Relaxed structures from a DFT study of randomly placed interstitial N atoms in Ta (Im-3m); 12.0 per 100 lattice sites

They can include metastable forms, forms that only their symmetry keeps from distorting, and reference structures, such as a clean host or a free molecule. Many lattices were held, and may come from another functional. Learned potentials proposed many of the starting structures, and made any amorphous part.

A periodic cell (24 N and 200 Ta atoms), relaxed in PBEsol with the lattice free:
224
Lattice="-3.2521 -6.6839 -13.4301 3.2683 -13.4253 6.7396 -14.6417 -1.6699 5.0376" pbc="T T T"
Ta -4.842 -8.376 -11.713
N -3.317 -6.843 -11.67
Ta -3.29 -10.053 -9.996
Ta -6.536 -10.039 -10.045
Ta -6.556 -6.738 -9.99
Ta -3.293 -6.762 -9.647
Ta -8.15 -11.666 -8.419
Ta -1.665 -11.746 -8.415
Ta -14.559 -8.39 -8.35
Ta -8.181 -8.342 -8.389
Ta -1.514 -15.126 -8.346
Ta -4.833 -11.684 -8.333
Ta -4.932 -8.403 -8.281
Ta -11.446 -8.312 -8.349
Ta -4.989 -5.072 -8.268
Ta -3.207 -16.798 -7.013
Ta -9.856 -13.359 -6.788
Ta -6.407 -13.34 -6.786
Ta -13.071 -10.36 -6.766
Ta -9.731 -9.999 -6.818
Ta -6.275 -16.762 -6.738
Ta -3.207 -13.43 -6.699
Ta -3.234 -10.066 -6.681
Ta -6.499 -10.047 -6.71
N -13.016 -8.353 -6.726
Ta -9.775 -6.647 -6.679
Ta -3.289 -6.649 -6.653
Ta -12.974 -6.339 -6.698
Ta -12.965 -13.343 -6.627
Ta -16.33 -10.096 -6.635
Ta -6.567 -6.709 -6.649
Ta -8.049 -15.097 -5.611
Ta -8.105 -11.723 -5.156
Ta -11.44 -8.382 -5.166
Ta -1.556 -8.341 -5.173
Ta -11.522 -15.42 -5.118
Ta -4.732 -15.18 -5.056
Ta -1.616 -15.223 -5.05
N -11.392 -13.407 -5.149
Ta -4.831 -11.771 -5.071
Ta -11.354 -11.39 -5.055
Ta -14.536 -8.367 -5.063
Ta -8.117 -8.439 -5.099
Ta -4.857 -8.371 -5.058
Ta -1.64 -4.855 -5.11
Ta -1.638 -18.586 -4.958
Ta -7.964 -18.424 -4.97
Ta -4.754 -18.4 -4.975
N -3.158 -16.828 -5.008
Ta -14.686 -15.095 -5.02
Ta -14.673 -11.752 -4.976
Ta -1.646 -11.733 -4.982
Ta -5.026 -5.03 -4.972
Ta -8.19 -4.991 -4.922
Ta -9.767 -13.546 -3.766
Ta -9.657 -16.701 -3.681
N -8.119 -15.069 -3.65
Ta -6.545 -13.497 -3.494
Ta -12.907 -13.415 -3.476
Ta -6.438 -10.177 -3.482
Ta -3.241 -10.006 -3.474
Ta -6.532 -16.67 -3.371
Ta -9.747 -10.121 -3.42
Ta -12.865 -6.707 -3.43
Ta -3.263 -6.629 -3.442
Ta -3.302 -3.217 -3.437
Ta -6.478 -20.089 -3.28
Ta -9.737 -20.038 -3.282
Ta 0.035 -16.876 -3.339
Ta -3.214 -13.445 -3.296
Ta -16.179 -10.065 -3.257
Ta -13.066 -10.028 -3.292
Ta -9.633 -7.004 -3.285
Ta -6.535 -6.75 -3.329
Ta -16.295 -6.57 -3.258
N -9.704 -4.984 -3.313
Ta -6.538 -3.236 -3.301
Ta -13.109 -16.801 -3.249
Ta -0.112 -13.397 -3.224
Ta -3.361 -16.872 -3.012
Ta -8.19 -11.903 -1.762
Ta -4.86 -11.765 -1.803
Ta -8.127 -8.811 -1.766
Ta -4.843 -8.391 -1.848
Ta -1.514 -8.252 -1.786
Ta -1.562 -5.033 -1.782
Ta -8.133 -4.765 -1.754
Ta -1.686 -15.384 -1.66
Ta -11.327 -15.074 -1.686
Ta -8.334 -15.069 -1.679
Ta -14.64 -14.775 -1.684
N -9.763 -13.423 -1.699
N -1.68 -13.367 -1.672
Ta -14.584 -12.011 -1.679
Ta -11.299 -11.852 -1.694
Ta -1.617 -11.341 -1.723
N -14.616 -10.019 -1.708
Ta -11.345 -8.448 -1.696
Ta -14.58 -8.009 -1.715
N -8.074 -6.784 -1.702
N 0.006 -6.636 -1.712
Ta -14.204 -5.052 -1.732
Ta -11.238 -5.028 -1.719
Ta -4.901 -4.955 -1.749
Ta -1.652 -1.751 -1.748
Ta -11.373 -18.308 -1.57
Ta -8.157 -18.259 -1.646
N -14.684 -16.78 -1.63
N -9.829 -16.72 -1.646
Ta -4.998 -15.062 -1.645
Ta -14.476 -18.78 -1.499
Ta -4.995 -18.466 -1.537
Ta -6.46 -10.129 -0.374
Ta -3.272 -6.675 -0.359
Ta -13.021 -10.03 -0.159
Ta -6.525 -6.757 -0.155
Ta -3.287 -13.335 -0.145
Ta -3.247 -9.935 -0.087
Ta -9.613 -6.783 -0.086
Ta -3.273 -3.363 -0.053
Ta -13.16 -16.505 -0.034
Ta -0.175 -13.535 -0.033
Ta -6.603 -13.413 0.025
Ta -9.747 -10.119 -0.003
Ta -0.019 -9.958 -0.006
Ta -12.827 -6.677 -0.001
Ta -0.043 -3.363 0.009
Ta -13.069 -20.524 0.138
N -12.963 -18.507 0.101
Ta -3.425 -16.802 0.064
Ta -12.913 -13.401 0.143
Ta -9.7 -3.66 0.134
Ta -6.436 -3.339 0.065
Ta -0.332 -16.681 0.223
Ta -6.564 -16.625 0.154
N -8.129 -14.998 0.287
Ta -0.025 -6.635 0.317
Ta -9.62 -16.645 0.385
Ta -9.797 -13.467 0.369
Ta -14.605 -8.292 1.308
Ta -4.961 -11.576 1.418
Ta -1.677 -11.66 1.611
Ta -14.608 -11.622 1.612
Ta -8.024 -8.48 1.649
Ta -4.866 -8.366 1.631
Ta -11.432 -18.414 1.7
Ta -2.088 -14.981 1.723
N -0.076 -15.035 1.686
Ta -4.915 -14.915 1.734
Ta -8.06 -11.615 1.727
Ta -11.405 -11.352 1.726
N -6.479 -10.005 1.654
Ta -11.323 -8.331 1.662
Ta -1.709 -8.31 1.71
N -3.291 -6.731 1.662
Ta -11.347 -5.107 1.725
Ta -8.011 -5.119 1.708
Ta -4.822 -5.117 1.654
Ta -1.753 -5.076 1.734
Ta -14.566 -5.022 1.667
Ta -8.147 -1.66 1.744
Ta -4.868 -1.703 1.714
N -11.411 -13.369 1.795
Ta -7.973 -18.41 1.877
Ta -11.453 -15.386 1.851
Ta -8.097 -14.887 2.257
Ta 0.057 -13.431 3.214
Ta -13.019 -13.406 3.285
N 1.623 -11.827 3.314
Ta 0.064 -10.196 3.323
Ta -13.092 -6.691 3.328
Ta -9.709 -6.689 3.316
Ta -6.48 -6.731 3.346
Ta -12.955 -3.428 3.305
Ta -6.476 -3.345 3.345
Ta -9.839 -13.32 3.413
Ta -3.313 -13.259 3.438
N -4.829 -11.652 3.429
Ta -3.232 -10.087 3.361
Ta 0.003 -6.734 3.386
Ta -9.716 -3.391 3.374
Ta -13.073 -16.858 3.481
Ta -9.643 -16.753 3.487
Ta -6.402 -16.37 3.519
Ta -9.821 -9.966 3.484
Ta -13.033 -9.846 3.472
Ta -6.396 -13.2 3.572
Ta -6.398 -10.112 3.66
Ta -3.221 -6.712 3.673
Ta -14.599 -1.836 4.763
N -12.968 -18.408 5.04
Ta -11.285 -15.108 5.009
Ta -11.421 -11.978 5.017
Ta -1.579 -11.815 5.009
N -11.455 -9.962 5.044
Ta -4.839 -8.365 5.014
Ta -1.526 -8.403 5
Ta -8.183 -8.34 5.012
Ta -11.433 -5.055 5.014
Ta -8.094 -5.046 4.955
Ta -1.644 -15.079 5.067
Ta -8.204 -11.695 5.126
Ta -11.421 -7.973 5.082
Ta -8.012 -15.005 5.302
Ta -4.869 -15.002 5.319
Ta 1.636 -11.891 5.318
Ta -4.727 -11.685 5.447
Ta -13.091 -13.52 6.347
Ta -12.704 -16.859 6.599
Ta -9.915 -10.096 6.639
Ta -12.985 -10.084 6.685
Ta -6.603 -10.08 6.654
Ta -9.647 -16.765 6.805
Ta -0.01 -13.541 6.755
Ta -9.749 -13.43 6.775
Ta -13.063 -6.605 6.83
N -6.437 -15.068 6.879
Ta -3.144 -13.439 6.86
Ta -6.518 -13.062 6.919
Ta -11.4 -15.078 8.408
Ta -8.039 -15.087 8.447
Ta -11.483 -11.904 8.4
Ta -8.246 -11.733 8.496
Ta -9.702 -13.489 10.101

A periodic cell (24 N and 200 Ta atoms), relaxed in PBEsol with the lattice free:
224
Lattice="0.0162 -6.6668 -13.1374 -13.461 -6.6659 3.3002 -6.6979 13.2962 -6.5416" pbc="T T T"
Ta -8.298 4.941 -18.04
Ta -13.795 3.271 -16.379
Ta -6.769 6.686 -16.411
Ta -6.68 -0.202 -16.289
N -11.777 3.217 -16.347
Ta -9.754 3.27 -16.32
Ta -6.636 3.254 -16.328
Ta -8.368 -1.775 -14.813
Ta -18.522 -1.663 -14.761
Ta -15.284 -1.674 -14.806
N -10.343 -1.733 -14.81
Ta -11.869 1.615 -14.809
Ta -11.77 4.785 -14.783
N -6.428 -1.851 -14.684
Ta -12.292 -1.8 -14.666
Ta -4.967 1.229 -14.733
Ta -8.399 1.401 -14.735
Ta -15.321 1.675 -14.691
N -5.061 3.245 -14.742
Ta -8.328 4.995 -14.685
Ta -4.491 -1.698 -14.601
Ta -5.211 5.25 -14.638
Ta -18.409 1.784 -14.432
Ta -6.675 2.944 -13.263
Ta -9.783 -3.325 -13.203
Ta -10.106 -0.221 -13.193
Ta -9.988 3.109 -13.203
Ta -3.226 -6.729 -13.06
Ta -13.405 -6.533 -13.085
N -11.832 -3.357 -13.12
Ta -6.554 -3.39 -13.074
Ta -6.684 -0.255 -13.103
Ta -16.88 -0.067 -13.084
N -6.783 4.965 -13.101
Ta -10.135 6.492 -13.094
Ta -6.835 6.994 -13.083
Ta -13.872 -3.46 -12.976
Ta -3.127 -3.39 -13.015
Ta -16.99 -3.322 -13.034
Ta -13.608 -0.002 -13.01
Ta -13.555 3.091 -13.026
Ta -3.209 0.015 -12.882
Ta -6.617 -6.669 -12.714
Ta -16.823 3.445 -12.678
Ta -11.694 -8.222 -11.59
Ta -11.426 -4.9 -11.555
Ta -8.38 4.823 -11.582
Ta -5.195 4.939 -11.57
Ta -8.422 -8.306 -11.517
Ta -1.598 -5.009 -11.479
Ta -11.78 -1.792 -11.537
Ta -11.464 1.455 -11.498
Ta -8.408 1.471 -11.459
N -3.337 1.644 -11.459
Ta -11.72 4.367 -11.482
N -11.747 6.295 -11.479
Ta -8.534 8.255 -11.51
Ta -4.949 -8.47 -11.36
Ta -14.934 -8.27 -11.403
Ta -15.442 -5.047 -11.37
N -13.429 -5.02 -11.433
Ta -8.324 -5.004 -11.369
Ta -4.914 -5.03 -11.369
Ta -8.316 -1.766 -11.421
Ta -4.933 -1.761 -11.401
Ta -15.283 -1.684 -11.409
N -13.483 1.524 -11.436
Ta -5.357 1.527 -11.436
Ta -18.555 1.689 -11.407
Ta -15.501 1.558 -11.347
Ta -15.065 4.972 -11.318
Ta -10.187 -10.049 -10.153
Ta -3.38 3.233 -9.979
Ta -6.825 6.576 -9.951
Ta -13.34 -13.228 -9.87
N -11.784 -11.653 -9.901
Ta -13.299 -10.01 -9.868
Ta -13.306 -6.589 -9.887
Ta -13.42 -3.374 -9.887
Ta -13.477 -0.065 -9.867
Ta -3.289 0.066 -9.866
Ta -6.83 3.257 -9.862
Ta -10.173 6.437 -9.908
Ta -6.673 9.605 -9.892
Ta -9.997 -6.674 -9.795
Ta -3.344 -6.731 -9.825
Ta -16.991 -3.462 -9.774
Ta -6.646 -3.385 -9.76
Ta -9.968 -3.334 -9.777
Ta -3.298 -3.35 -9.822
Ta -10.051 -0.142 -9.804
Ta -6.708 -0.109 -9.792
Ta -13.493 3.078 -9.833
Ta -10.014 3.164 -9.755
Ta -13.308 6.549 -9.837
Ta -6.706 -6.716 -9.723
Ta -16.887 -0.079 -9.742
Ta -16.829 3.387 -9.712
Ta -5.11 4.994 -8.595
Ta -8.463 8.165 -8.511
Ta -11.749 -1.729 -8.253
Ta -11.788 1.603 -8.257
Ta -4.982 1.775 -8.274
Ta -14.965 -8.343 -8.161
Ta -11.672 -8.346 -8.173
Ta -5.021 -5.064 -8.159
Ta -11.689 -5.017 -8.183
Ta -1.762 -4.975 -8.243
Ta -15.166 -1.715 -8.215
Ta -1.668 -1.668 -8.24
Ta -4.94 -1.64 -8.241
Ta -18.448 1.633 -8.195
Ta -15.188 1.564 -8.205
Ta -8.458 4.906 -8.219
Ta -11.649 8.321 -8.215
Ta -5.064 8.262 -8.212
N -10.129 -9.958 -8.14
Ta -8.524 -8.403 -8.122
Ta -14.775 -4.96 -8.147
Ta -8.311 -5.016 -8.122
Ta -8.336 -1.602 -8.106
Ta -8.393 1.597 -8.146
Ta -11.827 4.875 -8.086
Ta -18.508 4.978 -8.094
Ta -15.033 5 -8.115
Ta -3.214 0.133 -6.701
Ta -6.372 0.175 -6.653
Ta -16.76 6.684 -6.675
Ta -13.394 -6.693 -6.553
Ta -3.358 -3.294 -6.583
Ta -0.045 -3.316 -6.567
Ta -6.539 -3.218 -6.564
Ta -13.464 -0.068 -6.563
Ta -16.866 0.011 -6.634
Ta -10.376 0.044 -6.603
N -8.377 0.021 -6.555
Ta -16.818 3.305 -6.553
Ta -6.638 3.424 -6.553
Ta -3.463 3.496 -6.579
N -5.122 5.043 -6.599
Ta -13.416 6.988 -6.605
Ta -13.483 -9.915 -6.486
Ta -6.647 -6.811 -6.505
Ta -10.019 -3.404 -6.519
Ta -13.424 -3.165 -6.52
Ta -13.495 2.937 -6.536
Ta -10.118 3.302 -6.513
N -20.123 4.927 -6.514
N -13.466 4.96 -6.55
Ta -6.779 6.593 -6.539
Ta -10.024 6.662 -6.526
N -8.36 8.224 -6.526
Ta -9.918 9.839 -6.498
Ta -6.771 9.823 -6.539
Ta -10.016 -6.582 -6.444
Ta -4.997 -5.049 -4.975
N -4.869 -3.095 -5.034
Ta -15.508 -1.602 -4.98
Ta -8.359 -1.59 -4.989
N -13.486 -1.502 -4.978
Ta -4.785 -1.159 -5.03
Ta -8.407 1.677 -5.02
Ta -18.525 4.987 -4.981
Ta -15.12 5.003 -4.998
Ta -11.94 4.991 -4.965
Ta -15.176 8.318 -5.03
Ta -12.102 -4.983 -4.851
N -10.069 -4.974 -4.926
Ta -15.094 -4.906 -4.875
Ta -1.554 -1.707 -4.852
Ta -11.462 -1.583 -4.918
Ta -15.271 1.644 -4.885
Ta -5.099 8.287 -4.89
Ta -11.788 -8.242 -4.825
Ta -8.04 -4.856 -4.839
Ta -11.78 1.677 -4.824
Ta -4.797 1.825 -4.818
Ta -8.432 4.926 -4.841
Ta -11.734 8.363 -4.804
Ta -5.029 5.019 -4.608
Ta -8.365 8.156 -4.544
Ta -6.654 0.123 -3.586
Ta -10.27 -3.359 -3.362
Ta -3.341 -3.295 -3.356
Ta -6.264 -3.111 -3.375
Ta -13.501 -2.889 -3.358
Ta -10.062 -6.545 -3.31
N -8.262 -3.205 -3.305
Ta -17.028 0 -3.269
Ta -13.499 0.072 -3.337
Ta -9.998 0.117 -3.272
Ta -16.915 3.337 -3.278
Ta -13.614 3.263 -3.303
Ta -3.108 3.684 -3.265
Ta -16.925 6.724 -3.324
Ta -13.624 6.67 -3.286
Ta -13.506 -6.92 -3.244
N -13.574 -4.89 -3.233
Ta -3.195 -0.264 -3.159
N -3.255 1.709 -3.241
Ta -10.15 3.338 -3.227
Ta -6.629 3.314 -3.185
Ta -10.254 6.512 -3.195
Ta -11.895 -4.908 -1.754
Ta -8.347 -4.834 -1.778
Ta -15.126 -4.854 -1.67
Ta -1.507 -1.766 -1.651
Ta -8.224 -1.59 -1.744
Ta -15.12 -1.468 -1.685
Ta -11.723 -1.485 -1.668
Ta -15.283 1.702 -1.68
Ta -1.666 1.739 -1.671
N -6.576 0.027 -1.584
Ta -8.188 1.58 -1.644
Ta -4.887 1.577 -1.634
Ta -11.797 1.743 -1.572
Ta -5.019 -1.548 -1.502
Ta -10.056 -3.206 -0.152
Ta -13.434 -3.141 -0.1
Ta -13.489 -6.367 -0.041
Ta -6.646 -3.303 -0.009
Ta -16.714 0.022 -0.012
Ta -9.962 0.04 -0.035
Ta -11.741 -4.913 1.214

A periodic cell (24 N and 200 Ta atoms), relaxed in PBEsol with the lattice free:
224
Lattice="0.0073 -6.6927 12.9828 -0.0004 -13.4658 -6.5318 16.8026 -0.0032 0.0075" pbc="T T T"
Ta 13.567 -13.511 -6.42
Ta 4.946 -11.832 -5.244
Ta 1.753 -11.889 -4.981
Ta 11.747 -12.094 -4.927
Ta 8.41 -11.781 -4.879
Ta 15.179 -11.559 -4.938
N 15.134 -13.547 -4.85
N 13.608 -8.277 -3.451
Ta 16.796 -13.573 -3.343
Ta 3.397 -13.483 -3.273
Ta 13.447 -13.538 -3.255
N 5.007 -11.828 -3.254
Ta 3.288 -10.289 -3.283
Ta 13.55 -10.303 -3.342
Ta 10.224 -9.969 -3.312
Ta 6.577 -6.872 -3.323
Ta 10.104 -13.404 -3.175
Ta 6.641 -13.346 -3.187
Ta 0.013 -10.115 -3.25
Ta 10.09 -6.706 -3.229
Ta 6.557 -10.187 -3.14
Ta 15.153 -4.901 -2.007
Ta 15.118 -8.079 -1.858
Ta 12.255 -8.291 -1.768
N 11.817 -13.434 -1.669
Ta 15.232 -12.121 -1.667
Ta 1.623 -11.828 -1.667
Ta 11.867 -11.433 -1.655
N 15.225 -10.094 -1.725
N 6.444 -8.48 -1.658
Ta 8.4 -8.444 -1.664
Ta 5.144 -4.972 -1.689
Ta 11.736 -4.958 -1.655
Ta 1.713 -15.199 -1.644
Ta 15.14 -15.208 -1.595
Ta 5.039 -15.127 -1.577
Ta 8.388 -11.668 -1.612
Ta 4.508 -8.466 -1.639
Ta 1.596 -8.272 -1.612
N 10.338 -8.346 -1.629
Ta 1.642 -5.087 -1.612
Ta 8.349 -5.042 -1.64
N 6.755 -3.524 -1.635
Ta 11.57 -15.403 -1.506
Ta 8.436 -15.061 -1.53
Ta 4.862 -11.785 -1.271
Ta 13.447 -13.586 -0.129
Ta 13.712 -10.033 -0.131
Ta 16.747 -10.042 -0.113
Ta 6.705 -6.868 -0.085
Ta 3.335 -0.44 -0.078
Ta 0.018 -16.822 0.03
Ta 6.724 -16.803 0.02
N 10.035 -15.134 0.023
Ta 0.057 -13.588 -0.033
Ta 3.211 -13.552 0
Ta 10.274 -13.12 -0.041
Ta 6.575 -10.064 0.036
Ta 10.224 -9.985 -0.042
Ta 10.182 -6.761 -0.046
N 1.594 -6.726 -0.043
Ta 13.443 -6.552 0.031
Ta 16.395 -6.581 -0.022
N 14.994 -4.971 -0.008
Ta 3.372 -3.453 0.001
Ta 13.465 -3.457 0.01
Ta 16.681 -3.464 -0.026
Ta 10.124 -3.319 -0.037
Ta 10.052 -0.116 -0.029
Ta 13.433 -16.822 0.116
Ta 6.654 -13.383 0.068
Ta 3.089 -10.041 0.081
Ta 3.592 -6.551 0.129
Ta 16.729 -0.065 0.099
Ta 6.763 -0.037 0.056
Ta 6.849 -3.373 0.383
Ta 15.279 -11.879 1.531
Ta 12.304 -11.821 1.503
Ta 1.694 -15.203 1.631
Ta 11.696 -15.179 1.597
Ta 15.132 -15.197 1.648
Ta 4.997 -15.142 1.629
Ta 8.452 -15.046 1.586
Ta 1.565 -11.77 1.625
N 6.438 -11.759 1.612
Ta 8.397 -11.706 1.552
N 10.36 -11.687 1.577
Ta 8.472 -8.461 1.554
Ta 11.928 -8.411 1.642
Ta 1.546 -8.265 1.564
Ta 8.501 -5.157 1.636
Ta 1.406 -5.129 1.572
Ta 11.691 -4.982 1.636
Ta 4.49 -11.75 1.703
Ta 5.005 -8.406 1.661
Ta 15.052 -8.384 1.69
N 3.41 -5.006 1.68
Ta 15.1 -2.06 1.72
Ta 1.653 -1.801 1.668
Ta 5.074 -1.702 1.718
Ta 11.755 -1.707 1.667
Ta 8.435 -1.596 1.744
Ta 5.425 -5.08 1.751
Ta 15.07 -4.992 2.001
Ta 10.142 -13.393 3.15
Ta 10.174 -10.182 3.109
Ta 3.383 -16.812 3.212
Ta 6.732 -16.784 3.212
Ta 16.804 -16.844 3.217
Ta 13.55 -13.571 3.245
Ta 0.017 -13.478 3.209
Ta 6.659 -13.376 3.203
Ta 13.626 -10.447 3.221
Ta 6.69 -10.153 3.168
Ta 16.769 -10.066 3.185
N 13.474 -8.434 3.235
Ta 6.884 -6.795 3.245
Ta 3.399 -3.438 3.24
Ta 9.974 -3.364 3.212
Ta 10.056 -16.824 3.298
Ta 13.426 -16.81 3.287
Ta 3.28 -13.503 3.307
Ta 10.167 -6.786 3.268
Ta 3.384 -6.697 3.256
Ta 16.683 -6.697 3.302
Ta 3.261 -9.863 3.354
Ta 13.24 -6.451 3.418
Ta 0.053 -3.383 3.383
Ta 6.8 -3.283 3.376
Ta 13.363 -3.335 3.358
Ta 1.787 -18.582 4.836
Ta 5.019 -18.519 4.804
Ta 15.088 -18.505 4.823
Ta 1.593 -15.083 4.839
Ta 5.098 -15.107 4.794
Ta 8.402 -15.103 4.811
Ta 11.757 -15.109 4.835
Ta 8.42 -11.8 4.789
Ta 11.792 -11.837 4.839
Ta 15.191 -11.776 4.825
Ta 1.727 -11.667 4.78
Ta 11.889 -8.749 4.762
Ta 8.462 -8.478 4.812
Ta 5.377 -8.356 4.848
Ta 15.035 -8.4 4.83
Ta 1.319 -8.287 4.838
Ta 8.401 -18.498 4.864
Ta 11.759 -18.51 4.867
Ta 15.213 -15.17 4.89
Ta 5.004 -11.715 4.851
N 3.352 -8.268 4.855
N 11.705 -6.744 4.929
Ta 8.39 -5.112 4.867
Ta 1.682 -5.02 4.897
Ta 5.132 -5.024 4.909
Ta 15.074 -4.963 5.007
Ta 11.656 -4.728 4.957
Ta 3.309 -16.556 6.349
N 3.325 -18.584 6.374
Ta 0.075 -17.107 6.381
Ta 6.798 -16.833 6.411
N 0.013 -15.104 6.443
Ta 10.033 -13.419 6.416
Ta 13.497 -13.361 6.368
Ta 0.034 -13.096 6.38
Ta 6.807 -10.098 6.392
Ta 10.07 -10.132 6.448
Ta 3.238 -9.845 6.45
Ta 3.418 -6.678 6.384
Ta 10.144 -16.789 6.541
Ta 13.363 -16.803 6.472
Ta 3.471 -13.457 6.473
Ta 6.665 -13.459 6.491
Ta 13.496 -10.088 6.473
Ta 0.077 -10.013 6.51
Ta 10.151 -6.768 6.463
Ta 6.811 -6.691 6.513
Ta 13.339 -6.686 6.488
Ta 16.691 -6.582 6.502
Ta 3.408 -3.378 6.507
Ta 9.934 -3.704 6.662
Ta 1.592 -15.088 8.013
Ta 15.172 -15.052 8
Ta 8.427 -11.816 8.036
Ta 11.681 -11.664 7.999
Ta 15.179 -11.604 7.993
Ta 4.985 -11.461 8.002
N 1.71 -9.944 8.033
Ta 5.056 -8.303 8.047
N 11.802 -16.771 8.062
Ta 5.021 -15.48 8.084
Ta 8.401 -15.125 8.1
Ta 11.89 -14.765 8.099
N 5.056 -13.475 8.064
Ta 1.772 -11.968 8.068
Ta 8.465 -8.366 8.061
Ta 11.765 -8.39 8.091
Ta 15.122 -8.282 8.051
Ta 1.656 -7.929 8.082
Ta 5.076 -5.009 8.145
Ta 8.35 -5.112 8.229
Ta 11.755 -5.053 8.239
Ta 1.706 -4.979 8.152
Ta 15.081 -5.003 8.172
Ta 6.791 -10.073 9.338
Ta 0.103 -9.975 9.547
Ta 3.42 -13.404 9.624
Ta 0.06 -13.344 9.611
Ta 13.442 -12.938 9.563
Ta 13.455 -9.942 9.605
Ta 3.225 -9.949 9.695
Ta 6.734 -6.693 9.71
Ta 13.469 -6.668 9.725
Ta 10.097 -9.992 9.772
Ta 3.408 -6.762 9.798
Ta 10.101 -6.796 9.826
Ta 16.723 -6.615 9.769
Ta 5.34 -8.566 11.337
N 3.343 -8.519 11.302
Ta 1.328 -8.426 11.339
Ta 15.121 -8.374 11.335
Ta 8.14 -8.509 11.362
N 10.117 -8.374 11.373
Ta 12.118 -8.358 11.373
